Relaxed surfaces of LaBiO4 (P2/c)

Miller indices refer to the conventional cell with roughly a = 5.4 Å, b = 5.8 Å, c = 5.6 Å, beta = 96.5°. A slab's termination, or an adsorbate's site, needn't be the most stable one. Unless it was free, the lattice is the bulk crystal's, which may come from another functional.

A (111) slab (8 Bi, 8 La and 32 O atoms), relaxed in r2SCAN:
48
Lattice="7.9872 0 0 3.75 7.1897 0 0 0 29.7748" pbc="T T F"
O 7.365 2.67 8.686
O 8.583 1.903 8.974
O 4.686 1.391 9.446
O 10.715 5.384 9.592
La 6.948 0.634 10.069
La 8.756 3.983 10.114
Bi 4.361 4.199 10.082
Bi 3.169 0.72 10.566
O 5.109 7.037 10.697
O 2.771 2.789 10.849
O 8.057 6.16 10.96
O 7.165 2.774 11.495
O 4.427 4.62 12.085
O 10.429 7.154 12.429
O 3.392 0.726 12.69
O 9.112 4.345 12.805
Bi 8.654 6.4 13.09
La 4.772 6.589 13.268
La 3.169 3.135 13.449
Bi 7.306 3.189 13.49
O 6.875 5.257 13.86
O 8.796 1.756 13.976
O 5.459 2.561 14.053
O 3.403 5.254 14.715
O 8.771 6.9 15.059
O 2.965 2.403 15.722
O 7.615 3.208 15.798
O 5.298 6.897 15.915
Bi 1.118 1.775 16.285
La 5.255 1.829 16.326
La 7.401 5.565 16.506
Bi 3.52 5.754 16.685
O 7.298 0.619 16.969
O 5.031 4.238 17.085
O 9.731 5 17.345
O 3.996 0.344 17.689
O 1.258 2.191 18.28
O 4.117 5.994 18.815
O 5.652 2.176 18.926
O 7.064 5.117 19.077
Bi 5.254 4.244 19.209
Bi 4.062 0.765 19.692
La 7.655 0.981 19.661
La 9.463 4.331 19.706
O 9.446 6.77 20.183
O 3.737 3.574 20.328
O 7.828 3.062 20.8
O 9.045 2.294 21.088

A (110) slab (6 Bi, 6 La and 24 O atoms), relaxed in r2SCAN with the first 14 atoms held:
36
Lattice="5.6669 0 0 0.6509 7.9607 0 0 0 27.3787" pbc="T T F"
O 2.417 0.566 11.613
O 0.479 4.589 11.793
La 4.901 7.011 12.039
Bi 4.576 3.197 12.196
O 5.25 1.282 12.286
O 3.313 5.08 12.255
O 3.005 2.88 13.61
O 1.067 6.679 13.578
Bi 1.742 4.764 13.669
La 1.417 0.95 13.825
O 5.839 3.372 14.072
O 3.901 7.395 14.252
O 2.417 4.792 15.586
O 5.495 0.854 15.766
O 0.695 0.525 7.863
O 0.48 4.762 8.182
Bi 5.36 6.917 8.156
La 5.171 2.638 8.285
O 3.542 0.986 8.504
Bi 1.869 0.484 9.63
O 3.621 6.54 9.575
O 1.198 2.46 9.761
La 2.016 4.724 9.952
O 0.808 7.047 10.027
O 4.01 3.31 10.24
La 4.235 3.215 15.925
O 2.651 1.362 16.123
Bi 4.528 7.435 16.22
O 5.144 5.465 16.297
O 2.878 7.085 17.482
Bi 1.054 1.09 17.591
O 5.841 3.073 17.578
La 1.336 5.2 17.675
O 5.833 7.517 17.997
O 2.807 2.826 18.403
O 2.519 3.7 19.338

A (11-1) slab (8 Bi, 8 La and 32 O atoms), relaxed in r2SCAN:
48
Lattice="7.409 0 0 -3.5723 7.1438 0 0 0 28.023" pbc="T T F"
O 0.734 4.104 7.858
O 3.216 1.258 8.1
O 4.815 3.889 8.081
O 6.254 0.773 8.586
La 1.067 1.759 8.842
Bi -0.829 4.967 8.849
O -2.276 6.414 8.89
La 2.835 5.476 8.99
Bi 4.725 2.06 9.127
O 0.644 5.929 9.924
O -0.954 3.221 10.02
O 2.826 3.248 10.061
O 4.507 1.534 11.185
O 0.989 1.411 11.284
O 3.199 6.013 11.321
Bi 2.738 2.641 12.072
O -1.299 5.471 12.069
La 0.96 6.383 12.242
La -0.957 3.027 12.434
Bi -2.752 6.817 12.513
O 1.266 3.962 12.553
O 4.212 3.453 13.213
O 2.582 0.863 13.27
O 6.466 0.737 13.428
O -2.893 6.246 14.595
O -0.64 3.53 14.81
O 0.99 6.12 14.753
Bi 6.324 0.166 15.51
O 2.306 3.021 15.47
La 4.53 3.956 15.589
La 2.612 0.6 15.781
O 4.872 1.512 15.954
Bi 0.834 4.342 15.951
O 0.374 0.97 16.702
O 2.584 5.572 16.739
O -0.935 5.449 16.838
O 0.746 3.735 17.962
O 4.526 3.763 18.003
O 2.928 1.054 18.099
Bi -1.152 4.924 18.896
La 0.737 1.507 19.033
O 5.848 0.569 19.133
Bi 4.401 2.016 19.174
La 2.506 5.225 19.181
O -2.681 6.21 19.437
O -1.242 3.094 19.942
O 0.357 5.725 19.923
O 2.838 2.879 20.165

A (010) slab (4 Bi, 4 La and 16 O atoms), relaxed in r2SCAN:
24
Lattice="5.4914 0 0 -0.6717 5.627 0 0 0 26.2571" pbc="T T F"
O 1.152 3.096 7.842
O 3.332 5.344 7.842
La -0.168 1.407 8.672
Bi 2.242 4.22 9.095
O 1.446 0.02 9.807
O 3.709 2.793 9.807
O 1.193 2.856 10.616
O 3.291 5.584 10.616
Bi 2.578 1.407 11.286
La -0.504 4.22 11.827
O 1.278 0.573 12.603
O 3.877 2.24 12.603
O 0.942 3.387 13.654
O 3.542 5.054 13.654
La -0.168 1.407 14.43
Bi 2.242 4.22 14.971
O 1.529 0.043 15.641
O 3.627 2.771 15.641
O 1.111 2.834 16.45
O 3.373 5.607 16.45
Bi 2.578 1.407 17.162
La -0.504 4.22 17.585
O 1.488 0.282 18.415
O 3.668 2.531 18.415
